Relaxed structures: GaAs0.125Sb0.875/AlAs on In0.43Ga0.57As(001)

Each layer is strained to the substrate's lattice, and an alloy is one quasirandom cell.

Bulk GaAs0.125Sb0.875, strained in its (001) plane (GaAs0.125Sb0.875), relaxed in r2SCAN+rVV10:
{"group": "C2", "cell": {"a": 11.676, "b": 11.676, "c": 12.48, "beta": 90.0}, "sites": [["As", "4c", 0.1223, 0.1254, 0.1226], ["Ga", "2a", 0, 0.24, 0], ["Ga", "2a", 0, 0.7498, 0], ["Ga", "2b", 0, 0.2499, 0.5], ["Ga", "2b", 0, 0.7518, 0.5], ["Ga", "4c", 0.0006, 0.4992, 0.2483], ["Ga", "4c", 0.0056, 0.0056, 0.2428], ["Ga", "4c", 0.2431, 0.2451, 0.2412], ["Ga", "4c", 0.2437, 0.0056, 0.0071], ["Ga", "4c", 0.2493, 0.999, 0.5019], ["Ga", "4c", 0.2499, 0.75, 0.2504], ["Sb", "4c", 0.1228, 0.1246, 0.6271], ["Sb", "4c", 0.1246, 0.8773, 0.373], ["Sb", "4c", 0.1251, 0.3727, 0.3728], ["Sb", "4c", 0.1253, 0.8768, 0.8773], ["Sb", "4c", 0.1253, 0.3732, 0.8767], ["Sb", "4c", 0.1273, 0.6253, 0.6271], ["Sb", "4c", 0.1274, 0.6245, 0.1229]]}

Bulk AlAs, strained in its (001) plane (AlAs), relaxed in r2SCAN+rVV10:
{"group": "I-4m2", "cell": {"a": 4.128, "c": 5.49}, "sites": [["Al", "2d", 0, 0.5, 0.75], ["As", "2b", 0, 0, 0.5]]}

A superlattice of the two layers (24 Al, 28 As, 24 Ga and 20 Sb atoms), relaxed in r2SCAN:
96
Lattice="8.2562 0 0 0 8.2562 0 0 0 35.2164" pbc="T T T"
Ga 4.124 4.128 0.748
Ga 4.049 0.003 0.839
Ga 0.005 4.103 0.789
Ga 0.086 0.03 0.876
As 2.087 0.032 2.342
Sb 2.085 4.114 2.349
Sb 6.172 4.1 2.35
Sb 6.176 0.024 2.364
Ga 2.07 6.297 3.788
Ga 2.144 1.981 3.885
Ga 6.193 6.188 3.884
Ga 6.088 2.062 3.983
Sb 0.011 2.049 5.432
As 4.097 2.044 5.426
Sb 0.026 6.208 5.419
Sb 4.107 6.203 5.418
Ga 4.125 0.088 6.925
Ga 4.109 4.032 6.906
Ga 0.014 4.13 6.995
Ga 8.255 8.254 7.017
Sb 2.084 0.013 8.555
Sb 6.169 0.014 8.552
Sb 2.083 4.112 8.556
Sb 6.171 4.114 8.552
Ga 2.065 2.063 10.146
Ga 2.078 6.191 10.127
Ga 6.178 6.207 10.146
Ga 6.194 2.049 10.163
Sb 0.015 2.043 11.735
Sb 4.116 2.044 11.735
Sb 0.015 6.214 11.741
Sb 4.114 6.216 11.738
Ga 4.131 4.13 13.272
Ga 8.254 4.113 13.296
Ga 0.098 0.02 13.388
Ga 4.042 0.003 13.366
As 2.087 0.031 14.867
Sb 6.181 0.02 14.874
Sb 2.081 4.118 14.855
Sb 6.175 4.104 14.872
Ga 2.069 6.294 16.308
Ga 2.153 1.987 16.403
Ga 6.194 6.192 16.408
Ga 6.088 2.059 16.502
Sb 0.018 2.045 17.939
Sb 0.03 6.211 17.941
Sb 4.104 6.207 17.935
As 4.098 2.043 17.955
Al 4.103 4.031 19.432
Al 4.124 0.091 19.466
Al 0.025 4.122 19.528
Al 0.001 0.006 19.566
As 6.169 4.109 20.844
As 2.089 0.017 20.896
As 6.165 0.018 20.888
As 2.09 4.107 20.89
Al 2.089 6.189 22.249
Al 6.168 6.183 22.233
Al 2.068 2.063 22.285
Al 6.188 2.072 22.267
As 8.252 2.066 23.641
As 4.132 6.188 23.644
As 8.253 6.188 23.599
As 4.132 2.066 23.652
Al -0.001 4.135 25.004
Al 4.129 4.128 25.022
Al 8.254 8.247 25.001
Al 4.131 8.253 25.018
As 2.06 4.13 26.387
As 6.196 4.13 26.387
As 2.061 8.252 26.387
As 6.196 8.252 26.388
Al 2.062 2.065 27.765
Al 6.195 2.064 27.761
Al 2.064 6.188 27.768
Al 6.194 6.19 27.764
As 4.132 2.067 29.141
As 8.253 2.067 29.141
As 4.132 6.187 29.14
As 8.254 6.187 29.14
Al 4.137 4.13 30.528
Al 8.248 4.128 30.524
Al -0.001 8.254 30.507
Al 4.13 8.252 30.512
As 2.061 4.132 31.887
As 6.196 4.132 31.928
As 2.061 8.251 31.877
As 6.196 8.251 31.885
Al 2.065 2.06 33.243
Al 6.194 2.041 33.278
Al 2.054 6.195 33.262
Al 6.202 6.215 33.296
As 0.02 2.044 34.629
As 4.111 2.043 34.622
As 4.11 6.215 34.629
As 0.018 6.214 34.678
